Relaxed point defects in Ag2MgSnTe4 (I-42m)

Each is one defect in a periodic cell, named by the atoms that it adds and removes. Nearby atoms may have rearranged, and its site needn't be the most stable one. Unless it was free, the lattice is the bulk crystal's, which may come from another functional.

Sb in place of one Te atom (Ag12Mg6SbSn6Te23, charge +1), relaxed in r2SCAN+rVV10:
48
Lattice="3.1979 -9.5938 -6.4649 3.1979 9.5938 -6.4649 9.5938 -3.1979 6.4649" pbc="T T T"
Ag 6.426 -3.121 -9.673
Te 8.055 -4.748 -8.176
Te 10.904 -1.21 -8.226
Te 4.827 -1.566 -8.088
Te 5.549 4.049 -8.066
Sb 7.736 2.061 -7.831
Sn 6.471 -6.339 -6.561
Mg 9.635 -3.107 -6.528
Sn 6.341 0.035 -6.369
Mg 3.349 3.055 -6.377
Sn 6.575 6.217 -6.369
Te 14.174 -1.787 -4.992
Te 4.823 -4.864 -4.878
Te 11.202 -4.796 -4.88
Te 4.853 7.915 -4.907
Te 7.906 -7.964 -4.826
Te 7.946 -1.633 -4.824
Te 11.138 1.407 -4.791
Te 4.738 1.434 -4.586
Te 8.146 4.845 -4.558
Ag 3.633 -7.173 -3.929
Ag 5.837 -9.125 -3.337
Ag 9.587 -6.39 -3.319
Ag 6.4 3.161 -3.266
Ag 6.36 -3.262 -3.243
Ag 12.69 -3.273 -3.119
Ag 9.458 -0.093 -3.127
Ag 3.075 -0.131 -3.014
Te 11.217 -7.96 -1.734
Te 8.066 -4.761 -1.657
Te 1.575 1.707 -1.674
Te 11.092 4.892 -1.685
Te 4.804 -1.701 -1.595
Te 11.209 -1.557 -1.599
Te 7.955 1.598 -1.602
Sn 9.6 -9.537 -0.118
Mg 0.068 -0.025 -0.069
Mg 12.801 -6.411 -0.024
Sn 9.621 -3.165 0.012
Sn 9.605 3.192 -0.032
Mg 6.369 -0.026 0.064
Mg 6.609 -6.211 0.211
Te 11.334 1.683 1.548
Te 11.198 -4.801 1.642
Te 8.05 -1.584 1.685
Ag 9.107 -6.073 2.798
Ag 9.684 0.127 3.096
Ag 6.29 -2.855 3.415

Sb in place of one Te atom (Ag32Mg16SbSn16Te63, charge -1), relaxed in r2SCAN+rVV10:
128
Lattice="12.7917 12.7917 0 -12.7917 12.7917 0 0 12.7917 12.9299" pbc="T T T"
Sn 9.595 9.6 0.006
Mg 6.39 12.769 0.002
Sn -9.599 15.994 0.024
Sn 9.584 15.967 0
Mg -6.398 19.174 0.004
Sn 3.154 22.384 0.001
Mg 0.005 25.579 0.054
Te -1.608 8.001 1.632
Te 4.787 8.002 1.648
Te -4.787 11.184 1.643
Te 1.604 11.177 1.646
Te -8.005 14.38 1.638
Te -1.613 14.393 1.63
Te 4.78 14.397 1.637
Te 7.996 17.568 1.642
Te -1.598 20.806 1.643
Te 4.775 20.788 1.626
Te 1.587 4.789 1.652
Te 8.017 11.193 1.655
Te 11.189 14.435 1.668
Te -4.788 17.574 1.66
Te 1.608 17.572 1.65
Te 1.642 23.992 1.696
Ag -3.218 6.419 3.209
Ag -6.392 9.583 3.206
Ag -0.003 9.592 3.235
Ag 6.402 9.607 3.227
Ag -3.2 12.8 3.234
Ag 3.203 12.787 3.232
Ag -6.424 15.997 3.233
Ag -0.012 15.993 3.229
Ag 6.393 15.986 3.236
Ag -9.588 19.174 3.233
Ag -3.188 19.202 3.228
Ag 3.197 19.193 3.236
Ag -0.019 22.435 3.248
Ag -3.148 25.578 3.243
Ag 3.213 25.59 3.304
Ag -0.018 28.801 3.302
Sb 1.652 27.248 4.676
Te 1.583 7.966 4.813
Te -1.592 11.197 4.826
Te 4.806 11.192 4.831
Te -4.826 14.37 4.812
Te 1.584 14.37 4.81
Te 7.988 14.363 4.803
Te -7.994 17.588 4.845
Te -1.596 17.59 4.829
Te 4.808 17.594 4.828
Te 11.158 17.628 4.83
Te -4.8 20.782 4.814
Te 1.572 20.773 4.802
Te 7.974 20.772 4.819
Te 4.83 23.952 4.83
Te -1.593 23.992 4.873
Sn 0.111 25.697 6.334
Sn -6.397 19.193 6.448
Sn -0.005 12.793 6.468
Sn 6.398 12.797 6.464
Mg -3.214 15.968 6.466
Mg 3.195 15.977 6.468
Sn -0.005 19.195 6.463
Sn 6.393 19.19 6.475
Sn 12.78 19.18 6.47
Mg -9.603 22.361 6.468
Mg -3.19 22.385 6.473
Mg 3.17 22.386 6.482
Mg 9.588 22.367 6.471
Sn 6.38 25.577 6.47
Mg -3.181 28.742 6.481
Mg 3.16 28.721 6.459
Te 1.584 11.199 8.109
Te -1.591 14.375 8.123
Te 4.805 14.375 8.12
Te -4.814 17.596 8.099
Te 1.583 17.594 8.105
Te 7.985 17.588 8.104
Te -7.982 20.767 8.114
Te -1.594 20.761 8.125
Te 4.801 20.773 8.12
Te 11.198 20.775 8.121
Te -4.821 23.99 8.113
Te 1.552 23.993 8.071
Te 7.987 23.986 8.107
Te -1.582 27.128 8.079
Te 4.816 27.156 8.135
Te 1.579 30.389 8.112
Ag 3.188 12.798 9.708
Ag -6.387 15.989 9.696
Ag 0.007 15.989 9.708
Ag -9.602 19.188 9.689
Ag -3.206 19.18 9.699
Ag 3.191 19.191 9.703
Ag -6.402 22.388 9.701
Ag 0.008 22.396 9.679
Ag 6.397 22.39 9.702
Ag 12.785 22.393 9.705
Ag -3.191 25.592 9.676
Ag 3.171 25.554 9.657
Ag 9.592 25.576 9.703
Ag -6.391 28.786 9.702
Ag -0.019 28.758 9.654
Ag -3.2 31.976 9.701
Te 1.607 14.394 11.311
Te -1.622 17.563 11.281
Te 4.78 17.568 11.284
Te -4.786 20.791 11.288
Te 1.608 20.802 11.285
Te 8.009 20.792 11.293
Te -8.02 23.956 11.284
Te -1.614 23.965 11.257
Te 4.777 23.972 11.275
Te 11.192 23.982 11.301
Te -4.775 27.185 11.281
Te 1.608 27.18 11.26
Te 7.992 27.17 11.284
Te -1.602 30.351 11.269
Te 4.777 30.354 11.267
Te 1.592 33.561 11.273
Mg 0.003 19.173 12.918
Sn -3.196 22.394 12.922
Sn 3.2 22.386 12.929
Mg -6.402 25.577 12.915
Mg -0.002 25.57 12.911
Sn -3.203 28.791 12.924
Sn 3.183 28.774 12.917
Mg -0.013 31.963 12.928
Mg 6.386 31.962 12.924

Sb in place of one Te atom (Ag32Mg16SbSn16Te63, atomic moments summing to 0.6 μB), relaxed in r2SCAN+rVV10:
128
Lattice="12.7917 12.7917 0 -12.7917 12.7917 0 0 12.7917 12.9299" pbc="T T T"
Mg -0.005 6.392 0.004
Sn -3.204 9.595 0.02
Sn 3.194 9.595 0.005
Sn 9.589 9.596 0
Mg -0.006 12.779 0.005
Mg 6.387 12.775 0.007
Sn -3.203 15.996 0.001
Sn 3.189 15.991 0.005
Sn 9.589 15.991 0.004
Mg -6.399 19.176 0.001
Mg -0.009 19.172 0.006
Mg 6.393 19.18 0.026
Te 1.644 4.797 1.64
Te 4.79 8.006 1.645
Te -7.979 14.42 1.622
Te -1.617 14.4 1.646
Te 4.781 14.399 1.646
Te 11.165 14.372 1.641
Te -1.61 20.8 1.642
Te 1.595 23.954 1.649
Te -1.615 7.992 1.66
Te -4.798 11.176 1.669
Te 1.608 11.176 1.658
Te 8.003 11.177 1.653
Te -4.783 17.584 1.656
Te 1.607 17.574 1.66
Te 8.015 17.571 1.668
Te 4.782 20.807 1.653
Ag 0.028 3.175 3.166
Ag -0.004 9.597 3.24
Ag 6.395 9.601 3.24
Ag -9.625 12.839 3.163
Ag -3.197 12.797 3.238
Ag 3.202 12.792 3.237
Ag -6.398 16.017 3.248
Ag -0.009 15.994 3.237
Ag 6.39 15.991 3.237
Ag -3.19 19.199 3.238
Ag 3.199 19.193 3.236
Ag -9.567 19.195 3.251
Ag 9.63 19.153 3.275
Ag -0.025 22.404 3.254
Ag 6.357 22.422 3.275
Ag -3.189 25.56 3.256
Sb 1.68 27.246 4.739
Te 1.588 7.975 4.813
Te -1.588 11.201 4.827
Te 4.803 11.194 4.831
Te -4.818 14.375 4.812
Te 1.585 14.372 4.813
Te 7.975 14.366 4.809
Te 11.261 17.526 4.834
Te -1.596 17.59 4.831
Te 4.802 17.592 4.826
Te -4.794 20.786 4.819
Te 1.573 20.764 4.809
Te 7.978 20.762 4.8
Te 4.736 24.048 4.823
Te -7.971 17.609 4.855
Te -1.591 23.99 4.86
Sn 0.066 25.668 6.381
Sn -0.002 12.796 6.469
Sn 6.392 12.791 6.47
Mg -3.208 15.976 6.474
Mg 3.192 15.974 6.471
Sn -12.775 19.185 6.479
Sn -6.379 19.211 6.472
Sn -0.011 19.19 6.47
Sn 6.386 19.187 6.466
Mg -9.596 22.369 6.474
Mg -3.191 22.383 6.483
Mg 3.151 22.383 6.478
Mg 9.588 22.372 6.458
Sn 6.376 25.608 6.474
Mg -3.197 28.73 6.484
Mg 3.2 28.802 6.51
Te 1.583 11.197 8.11
Te -1.593 14.373 8.123
Te 4.808 14.376 8.12
Te -4.803 17.604 8.116
Te 1.586 17.599 8.107
Te 7.989 17.597 8.096
Te -7.977 20.779 8.127
Te -1.587 20.769 8.134
Te 4.804 20.787 8.104
Te 11.194 20.763 8.108
Te -4.816 23.994 8.118
Te 1.555 24.008 8.093
Te 7.964 23.986 8.092
Te -1.585 27.136 8.108
Te 4.812 27.174 8.157
Te 1.581 30.407 8.156
Ag 3.194 12.794 9.697
Ag -6.381 16.009 9.718
Ag 0.002 15.995 9.696
Ag -9.579 19.205 9.718
Ag -3.201 19.197 9.715
Ag 3.192 19.206 9.689
Ag -6.389 22.392 9.713
Ag 0.004 22.401 9.699
Ag 6.393 22.39 9.704
Ag 12.79 22.378 9.693
Ag -3.193 25.581 9.699
Ag 3.176 25.57 9.69
Ag 9.574 25.58 9.688
Ag -6.382 28.785 9.692
Ag -0.015 28.761 9.687
Ag -3.201 31.976 9.702
Te 1.607 14.395 11.288
Te -1.61 17.568 11.285
Te 4.789 17.581 11.258
Te -4.789 20.791 11.307
Te 1.607 20.795 11.29
Te 8.003 20.789 11.286
Te -8.013 23.968 11.283
Te -1.618 23.96 11.288
Te 4.777 23.969 11.28
Te 11.17 23.962 11.264
Te -4.778 27.189 11.284
Te 1.607 27.184 11.288
Te 8.004 27.183 11.294
Te -1.608 30.357 11.277
Te 4.79 30.368 11.296
Te 1.602 33.576 11.288
Sn 3.209 15.994 12.908
Mg -6.385 25.568 12.92
Sn 3.187 35.174 12.927
Mg -0.005 38.353 12.924

One Te vacancy (Ag16Mg8Sn8Te31), relaxed in r2SCAN+rVV10:
63
Lattice="-12.7917 0 0 0 -12.7917 0 19.1875 19.1875 12.9299" pbc="T T T"
Sn -9.591 -9.591 0.002
Sn -3.201 -9.618 0.032
Mg 0.035 -6.361 0.044
Sn -9.618 -3.201 0.032
Mg -6.361 0.035 0.044
Mg -0.007 -0.007 0.044
Sn -3.233 -3.233 0.073
Te -4.77 -7.985 1.657
Te 1.704 -7.946 1.688
Te -7.985 -4.77 1.657
Te -1.629 -4.825 1.7
Te 1.508 -1.702 1.708
Te -4.825 -1.629 1.7
Te -1.702 1.508 1.708
Te -7.946 1.704 1.688
Ag 3.486 -0.283 2.868
Ag -0.283 3.486 2.868
Ag -3.156 -6.48 3.34
Ag 3.245 -6.31 3.322
Ag -6.48 -3.156 3.34
Ag -6.31 3.245 3.322
Ag -0.147 -3.223 3.375
Ag -3.223 -0.147 3.375
Te -4.738 -4.738 4.82
Te 1.58 -4.79 4.875
Te 4.709 -1.56 4.928
Te -4.79 1.58 4.875
Te -1.56 4.709 4.928
Te 4.898 4.898 4.874
Te -1.491 -1.491 4.981
Sn 0.372 0.372 6.185
Mg -3.114 -3.114 6.495
Sn 6.4 0.01 6.499
Sn 0.01 6.4 6.499
Sn 6.5 6.5 6.504
Mg 9.615 3.117 6.627
Mg 3.117 9.615 6.627
Mg 3.68 3.68 6.995
Te 11.232 1.437 8.073
Te 11.156 7.918 8.142
Te 1.437 11.232 8.073
Te 7.918 11.156 8.142
Te 4.708 1.435 8.203
Te 1.435 4.708 8.203
Te 7.921 4.775 8.162
Te 4.775 7.921 8.162
Ag 6.278 3.142 9.701
Ag 3.142 6.278 9.701
Ag 9.551 6.332 9.743
Ag 6.332 9.551 9.743
Ag 12.749 9.562 9.682
Ag 9.562 12.749 9.682
Ag 12.573 3.051 9.799
Ag 3.051 12.573 9.799
Te 7.993 7.993 11.322
Te 14.417 8.01 11.273
Te 11.168 11.168 11.28
Te 8.01 14.417 11.273
Te 14.407 14.407 11.286
Te 4.758 4.758 11.36
Te 11.169 4.816 11.374
Te 4.816 11.169 11.374
Mg 12.79 12.79 12.915
